Relaxed surfaces of C3Zr2Sc2Cl2 (P-3m1)

Miller indices refer to the conventional cell with roughly a = 3.3 Å, c = 14.2 Å. A slab's termination, or an adsorbate's site, needn't be the most stable one. Unless it was free, the lattice is the bulk crystal's, which may come from another functional.

A (0001) slab (3 C, 2 Cl, 2 Sc and 2 Zr atoms), relaxed in r2SCAN+rVV10:
9
Lattice="3.3631 0 0 -1.6816 2.9125 0 0 0 26.2615" pbc="T T F"
Cl 1.682 0.971 7.5
Sc 0 0 9.177
C 0 1.942 10.406
Zr 1.682 0.971 11.776
C 0 0 13.131
Zr 0 1.942 14.486
C 1.682 0.971 15.856
Sc 0 0 17.085
Cl 0 1.942 18.761

A (01-11) slab (12 C, 8 Cl, 8 Sc and 8 Zr atoms), relaxed in r2SCAN+rVV10:
36
Lattice="3.3631 0 0 -1.6816 14.6155 0 0 0 28.9292" pbc="T T F"
Cl 0 10.003 6.509
Sc 1.682 11.029 8.052
C 0 12.251 8.949
Zr 1.682 13.681 9.688
Cl 1.682 9.48 10.038
C 1.682 0.546 10.34
Zr 0 2.027 10.987
Sc 0 11.292 10.972
C 1.682 3.523 11.606
C 1.682 12.664 11.718
Sc 0 4.921 12.186
Zr 0 14.216 12.435
Cl 1.682 6.817 12.602
C 0 1.137 13.062
Cl 0 10.012 13.219
Zr 1.682 2.676 13.725
Sc 1.682 11.866 13.884
C 0 4.263 14.358
C 0 13.255 14.572
Sc 1.682 5.652 15.045
Zr 0 0.226 15.204
Cl 0 7.505 15.71
C 1.682 1.765 15.868
Cl 1.682 10.701 16.328
Zr 0 3.302 16.494
Sc 0 12.596 16.744
C 1.682 4.853 17.211
C 1.682 13.995 17.324
Zr 1.682 0.875 17.942
Sc 0 6.226 17.958
C 0 2.356 18.589
Cl 1.682 8.038 18.891
Zr 1.682 3.836 19.241
C 0 5.267 19.98
Sc 1.682 6.489 20.877
Cl 0 7.514 22.42

A (01-12) slab (12 C, 8 Cl, 8 Sc and 8 Zr atoms), relaxed in r2SCAN+rVV10:
36
Lattice="3.3631 0 0 0 15.4616 0 0 0 26.0456" pbc="T T F"
Cl 0 9.505 6.517
Sc 1.682 10.854 7.794
C 0 12.239 8.408
Zr 1.682 13.792 8.838
C 0 15.374 9.17
Zr 1.682 1.495 9.501
C 0 3.085 9.798
Sc 1.682 4.573 10.079
Cl 0 6.512 10.088
Cl 1.682 9.77 10.056
Sc 0 11.72 10.587
C 1.682 13.218 11.035
Zr 0 14.88 11.416
C 1.682 1.051 11.714
Zr 0 2.692 12.046
C 1.682 4.373 12.339
Sc 0 5.87 12.726
Cl 1.682 7.814 12.991
Cl 0 10.94 13.055
Sc 1.682 12.883 13.319
C 0 14.381 13.707
Zr 1.682 0.6 13.999
C 0 2.241 14.332
Zr 1.682 3.873 14.629
C 0 5.535 15.01
Sc 1.682 7.033 15.458
Cl 0 8.983 15.989
Cl 1.682 12.241 15.957
Sc 0 14.181 15.967
C 1.682 0.207 16.248
Zr 0 1.797 16.545
C 1.682 3.379 16.875
Zr 0 4.961 17.208
C 1.682 6.514 17.638
Sc 0 7.9 18.251
Cl 1.682 9.248 19.529

A (10-10) slab (12 C, 8 Cl, 8 Sc and 8 Zr atoms), relaxed in r2SCAN+rVV10 with the first 22 atoms held:
36
Lattice="3.3631 0 0 0 14.3224 0 0 0 31.5044" pbc="T T F"
Zr 1.682 1.355 12.354
C 1.682 11.597 12.354
C 0 2.725 13.325
Cl 0 8.692 13.325
Zr 0 12.967 13.325
C 1.682 0 14.296
Sc 1.682 3.954 14.296
Sc 1.682 10.369 14.296
Zr 0 1.355 15.267
Cl 0 5.631 15.267
C 0 11.597 15.267
C 1.682 2.725 16.238
Cl 1.682 8.692 16.238
Zr 1.682 12.967 16.238
C 0 0 17.208
Sc 0 3.954 17.208
Sc 0 10.369 17.208
Zr 1.682 1.355 18.179
Cl 1.682 5.631 18.179
C 1.682 11.597 18.179
C 0 2.725 19.15
Zr 0 12.967 19.15
Cl 0 9.999 6.723
Sc 1.682 10.696 8.436
C 0 11.726 9.553
Cl 1.682 8.795 10.093
Zr 1.682 12.99 10.542
Sc 0 10.394 11.346
C 0 0.017 11.464
C 1.682 14.306 20.04
Sc 1.682 3.929 20.158
Zr 0 1.332 20.963
Cl 0 5.527 21.411
C 1.682 2.596 21.952
Sc 0 3.626 23.068
Cl 1.682 4.324 24.781
